Relaxed surfaces of Cu2MgSiSe4 (Pmn21)

Miller indices refer to the conventional cell with roughly a = 8.0 Å, b = 6.8 Å, c = 6.5 Å. A slab's termination, or an adsorbate's site, needn't be the most stable one. Unless it was free, the lattice is the bulk crystal's, which may come from another functional.

A (010) slab (8 Cu, 4 Mg, 16 Se and 4 Si atoms), relaxed in r2SCAN+rVV10:
32
Lattice="6.4917 0 0 0 7.9231 0 0 0 25.68" pbc="T T F"
Se 0.825 1.835 7.068
Se 0.825 6.089 7.068
Cu 3.005 1.974 7.867
Cu 3.005 5.949 7.867
Se 4.269 0 8.007
Si 0.102 0 8.218
Mg 0.214 3.962 8.4
Se 4.073 3.962 8.518
Se 0.753 0 10.43
Mg 3.352 0 10.434
Si 3.342 3.962 10.7
Se 1.051 3.962 10.811
Cu 0.035 1.949 11.631
Cu 0.035 5.974 11.631
Se 4.139 2.105 11.776
Se 4.139 5.818 11.776
Se 0.894 1.857 13.904
Se 0.894 6.066 13.904
Cu 3.281 2.013 14.049
Cu 3.281 5.91 14.049
Se 4.297 0 14.869
Si 0.097 0 14.98
Mg 0.106 3.962 15.246
Se 3.999 3.962 15.25
Se 0.827 0 17.162
Mg 3.46 0 17.28
Si 3.348 3.962 17.462
Se 1.023 3.962 17.673
Cu 6.251 1.987 17.813
Cu 6.251 5.936 17.813
Se 4.071 2.127 18.612
Se 4.071 5.796 18.612

A (120) slab (16 Cu, 8 Mg, 32 Se and 8 Si atoms), relaxed in r2SCAN+rVV10:
64
Lattice="6.4917 0 0 0 17.2233 0 0 0 27.7637" pbc="T T F"
Se 0.924 16.537 7.17
Se 3.944 2.068 7.42
Cu 3.129 17.127 7.812
Mg 6.163 1.215 8.278
Se 0.879 13.13 8.596
Se 4.318 15.261 8.636
Si 0.16 15.256 8.885
Cu 3.063 13.419 9.359
Si 3.328 2.859 9.476
Se 1.013 2.964 9.52
Se 4.02 4.989 9.674
Se 0.858 9.339 10.185
Cu 6.217 4.766 10.329
Mg 0.223 11.77 10.676
Se 4.091 11.839 10.767
Cu 3.041 9.732 10.9
Mg 3.341 16.232 10.86
Se 0.737 16.279 10.88
Cu 0.024 1.402 11.074
Se 4.114 1.48 11.179
Cu 3.391 5.768 11.831
Se 0.976 6.072 11.797
Se 4.305 8.02 11.871
Si 0.107 8.195 12.004
Si 3.357 12.735 12.755
Se 1.067 12.804 12.844
Cu 0.051 14.974 12.769
Se 4.153 14.869 12.941
Se 0.9 2.096 13.258
Cu 3.29 2.256 13.329
Se 4.037 4.503 13.745
Mg 0.132 4.574 13.716
Mg 3.377 9.004 14.048
Se 0.791 9.076 14.018
Cu 0.044 11.323 14.435
Se 4.146 11.483 14.505
Se 0.907 15.933 14.823
Se 4.313 0.774 14.92
Si 0.111 0.844 15.009
Cu 3.297 15.828 14.995
Si 3.353 5.383 15.759
Se 1.059 5.559 15.892
Cu 0.145 7.811 15.933
Se 4.222 7.506 15.967
Se 0.868 12.098 16.585
Cu 3.27 12.177 16.689
Cu 6.287 3.846 16.864
Se 3.983 14.523 16.884
Mg 0.095 14.569 16.904
Se 0.845 1.74 16.997
Mg 3.469 1.809 17.087
Cu 2.971 8.812 17.434
Se 4.104 4.239 17.579
Se 0.775 8.589 18.09
Se 4.258 10.615 18.243
Si 0.082 10.719 18.288
Cu 6.309 0.16 18.405
Si 3.406 15.546 18.879
Se 1.072 15.541 19.128
Se 4.125 0.448 19.168
Mg 2.917 12.363 19.486
Cu 6.375 13.674 19.951
Se 0.698 11.511 20.344
Se 4.17 14.265 20.593

A (110) slab (8 Cu, 4 Mg, 16 Se and 4 Si atoms), relaxed in r2SCAN+rVV10:
32
Lattice="6.4917 0 0 0 10.4075 0 0 0 23.6101" pbc="T T F"
Se 3.973 0.299 7.115
Se 0.947 8.001 7.603
Cu 3.157 8.725 8.068
Mg 6.224 10.159 8.117
Se 4.042 3.767 8.31
Si 3.355 1.69 8.822
Se 1.041 1.794 8.792
Cu 6.213 3.723 9.069
Se 4.343 7.246 9.458
Si 0.152 7.389 9.639
Se 1.004 5.338 10.148
Cu 3.431 5.103 10.171
Cu 0.034 0.853 10.77
Se 4.128 0.938 10.882
Mg 3.355 8.879 11.183
Se 0.769 8.955 11.218
Mg 0.109 4.545 12.427
Se 4.015 4.469 12.392
Se 0.882 2.078 12.728
Cu 3.28 2.163 12.84
Cu 0.185 8.32 13.44
Se 4.25 8.086 13.462
Si 3.398 6.035 13.971
Se 1.097 6.177 14.152
Cu 2.967 9.701 14.541
Se 4.287 1.221 14.818
Si 0.109 1.326 14.788
Se 0.797 9.656 15.3
Mg 2.978 3.265 15.493
Cu 6.403 4.699 15.542
Se 4.193 5.422 16.007
Se 0.727 2.717 16.495
